Relaxed structures: P-6m2 MoP(0001) on Pm-3m LaCd(111)

3 cells of MoP(0001) on 1 of LaCd(111), with [1-100] along [10-1]; the film is strained by −1.3% and −1.3% in the plane and +0.9% along its normal. The learned potential PET-MAD placed the film on the substrate, for up to three pairs of terminations. DFT then relaxed up to 6 Å on each side of the interface, with the rest of the substrate held and the rest of the film rigid, and the same atoms of each slab alone.

The interface (6 Cd, 6 La, 12 Mo and 12 P atoms), relaxed in r2SCAN+rVV10:
36
Lattice="5.5229 0 0 -2.7614 4.7829 0 0 0 38.4" pbc="T T F"
Cd 0.004 3.183 6.809
La 2.76 1.587 7.689
Cd 2.758 4.779 8.596
La -0.006 3.186 9.947
Cd 2.758 1.596 11.001
La 0 0 12.116
Cd 0 3.189 13.243
La 2.756 1.585 14.584
Cd 2.754 4.764 15.164
La 0.018 3.178 17.125
Cd 2.789 1.573 18.129
La -2.724 4.755 18.195
Mo -0.928 1.656 20.459
Mo 1.823 3.129 20.459
Mo -0.836 4.77 20.46
P 3.732 0 21.952
P 0.929 1.561 21.954
P -1.843 3.207 21.956
Mo -0.9 1.59 23.621
Mo 1.859 3.185 23.62
Mo -0.902 4.779 23.621
P 0.94 1.591 25.215
P -1.822 3.186 25.214
P 0.941 4.78 25.214
Mo -0.902 1.589 26.821
Mo 1.859 3.184 26.821
Mo -0.902 4.778 26.821
P 0.938 1.589 28.433
P -1.823 3.184 28.433
P 0.938 4.778 28.433
Mo -0.904 1.585 30.025
Mo 1.858 3.179 30.025
Mo -0.904 4.774 30.025
P 0.937 1.585 31.64
P -1.825 3.179 31.64
P 0.937 4.773 31.64

The strained slab of P-6m2 MoP(0001) alone (12 Mo and 12 P atoms), relaxed in r2SCAN+rVV10:
24
Lattice="5.5229 0 0 -2.7614 4.7829 0 0 0 25.6" pbc="T T F"
Mo -0.898 1.586 7.247
Mo 1.863 3.18 7.247
Mo -0.899 4.774 7.247
P 0.941 1.583 8.658
P -1.821 3.178 8.657
P 0.941 4.772 8.657
Mo -0.897 1.588 10.348
Mo 1.864 3.182 10.348
Mo -0.898 4.776 10.348
P 0.945 1.59 11.939
P -1.817 3.184 11.939
P 0.945 4.778 11.939
Mo -0.898 1.587 13.554
Mo 1.863 3.181 13.554
Mo -0.898 4.775 13.554
P 0.942 1.586 15.165
P -1.819 3.181 15.165
P 0.942 4.775 15.165
Mo -0.9 1.582 16.758
Mo 1.862 3.177 16.758
Mo -0.9 4.771 16.758
P 0.941 1.582 18.372
P -1.821 3.176 18.372
P 0.941 4.77 18.372

The interface (6 Cd, 6 La, 12 Mo and 12 P atoms), relaxed in r2SCAN+rVV10:
36
Lattice="5.5229 0 0 -2.7614 4.7829 0 0 0 38.4" pbc="T T F"
La 2.759 4.775 6.709
Cd -0.001 3.183 7.705
La 2.762 1.592 8.791
Cd 5.52 0 9.906
La -0.007 3.186 11.059
Cd 2.761 1.594 12.16
La 0 0 13.287
Cd 0.005 3.183 14.342
La 2.771 1.586 15.368
La 0.033 3.185 17.877
Cd -2.73 4.782 18.086
Cd 2.799 1.593 18.457
Mo 1.789 0.016 20.587
Mo -0.855 1.516 20.59
Mo 1.931 3.25 20.588
P 0.973 1.631 22.071
P -1.782 3.153 22.069
P 0.913 4.778 22.065
Mo -0.88 1.588 23.736
Mo 1.879 3.194 23.735
Mo -0.894 4.781 23.735
P 3.715 0.002 25.33
P 0.959 1.597 25.331
P -1.804 3.187 25.331
Mo -0.886 1.593 26.939
Mo 1.876 3.187 26.939
Mo -0.886 4.781 26.939
P 0.955 1.593 28.55
P -1.807 3.187 28.55
P 0.955 4.781 28.55
Mo -0.887 1.588 30.142
Mo 1.874 3.183 30.142
Mo -0.887 4.777 30.142
P 0.953 1.588 31.757
P -1.808 3.182 31.757
P 0.953 4.777 31.757

The interface (6 Cd, 6 La, 12 Mo and 12 P atoms), relaxed in r2SCAN+rVV10:
36
Lattice="5.5229 0 0 -2.7614 4.7829 0 0 0 38.4" pbc="T T F"
La 2.759 4.775 6.718
Cd -0.001 3.183 7.714
La 2.762 1.592 8.8
Cd 5.52 0 9.915
La -0.007 3.186 11.068
Cd 2.761 1.594 12.169
La 0 0 13.296
Cd 0.01 3.182 14.593
La 2.76 1.597 15.45
Cd 0.011 0.007 16.666
La 0.01 3.188 18.321
Cd 2.772 1.594 18.627
P 1.819 0 20.588
P -0.881 1.577 20.59
P 1.865 3.236 20.585
Mo 0.014 0.008 22.185
Mo 2.772 1.603 22.183
Mo 0.013 3.196 22.182
P 1.86 0.008 23.778
P -0.91 1.608 23.778
P 1.85 3.195 23.778
Mo 0.014 0.009 25.376
Mo 2.774 1.604 25.38
Mo 0.012 3.197 25.381
P 1.856 0.012 26.994
P -0.906 1.607 26.994
P 1.856 3.201 26.994
Mo 0.015 0.012 28.585
Mo 2.777 1.606 28.585
Mo 0.015 3.201 28.585
P 1.856 0.013 30.262
P -0.905 1.607 30.262
P 1.856 3.201 30.262
Mo 0.016 0.013 31.703
Mo 2.777 1.607 31.703
Mo 0.016 3.202 31.703

The strained slab of P-6m2 MoP(0001) alone (12 Mo and 12 P atoms), relaxed in r2SCAN+rVV10:
24
Lattice="5.5229 0 0 -2.7614 4.7829 0 0 0 25.6" pbc="T T F"
P 1.857 0.018 7.204
P -0.905 1.613 7.204
P 1.857 3.207 7.204
Mo 0.013 0.013 8.825
Mo 2.774 1.607 8.825
Mo 0.013 3.202 8.825
P 1.853 0.012 10.457
P -0.908 1.606 10.457
P 1.853 3.2 10.457
Mo 0.011 0.011 12.049
Mo 2.773 1.605 12.049
Mo 0.011 3.199 12.049
P 1.854 0.013 13.665
P -0.908 1.608 13.665
P 1.854 3.202 13.665
Mo 0.013 0.013 15.255
Mo 2.775 1.607 15.255
Mo 0.013 3.202 15.255
P 1.854 0.014 16.933
P -0.907 1.608 16.933
P 1.854 3.202 16.933
Mo 0.014 0.014 18.373
Mo 2.775 1.608 18.373
Mo 0.014 3.203 18.373
